Sm6Zn2CuAl3 (Cmmm)

This crystal was derived from La2ZnIn (P4/mmm; itself a constructed crystal) by replacing La by Sm, then replacing In by Al, then replacing 33.3% of the Zn by Cu in an ordered pattern.

Method
The geometry is from PBEsol (our DFT code, 420 eV cutoff) under symmetry constraints. Single-point runs followed with the hybrid HSE06 (our DFT code).

Computing times, on virtual CPUs of a shared AMD EPYC server
Method | k-points | One run
PBEsol (our DFT code) | 6×4×6 | 1.8 min on 6 CPUs
HSE06 (our DFT code) | 6×4×6 | 53 min on 16 CPUs
One run is the wall time to compute the 12-atom cell from scratch, at fixed geometry with those k-points, plus any analysis of its bands, orbitals and charges, which differs between methods.

PBEsol: Without U the 4f levels lie too near the Fermi level. HSE06: An open 4f shell can settle in one of several states, which need not be the lowest. HSE06 tends to make a metal's bands too wide and its moments too large, so a GGA is often nearer to measurement. Bulk Sm6Zn2CuAl3 was computed with parallel spins. At its relaxed geometry under PBEsol, the lower of two antiparallel starts ends within 15 meV per magnetic atom, so the true order is left open.

Structure
The crystal is orthorhombic (Cmmm). Its primitive cell in fractional coordinates:
a, b, c = 5.067, 7.432, 8.014 Å; α, β, γ = 90°, 108.43°, 90°
Cu 0.5 0 0
Zn 0.829 0 0.6581
Zn 0.171 0 0.3419
Al 0.5 0.5 0
Al 0.8326 0.5 0.6651
Al 0.1674 0.5 0.3349
Sm 0 0.7611 0
Sm 0.336 0.7577 0.6719
Sm 0.664 0.7577 0.3281
Sm 0 0.2389 0
Sm 0.336 0.2423 0.6719
Sm 0.664 0.2423 0.3281

Properties
Method | Formation energy (eV/atom) | Spin moment per atom (μB) | Volume per atom (Å³)
PBEsol | −0.251 | 2.96 | 23.86
HSE06 | n/a | 2.84 | n/a

It has no band gap in PBEsol, and the states at the Fermi level are mainly Sm f. It has none in HSE06 either. PBEsol+SOC in the program VASP has no result, as it failed a test of convergence. r2SCAN in the program VASP has no result, as it failed a test of convergence.

Stability
At 0 K, the machine-learned potential PET-OMat-S finds it unstable, with imaginary vibration in a supercell of 24 atoms (down to 26i cm⁻¹). Its PBEsol energy of mixing from Sm2ZnAl and Sm2CuAl in the P4/mmm structure is +4 meV/atom.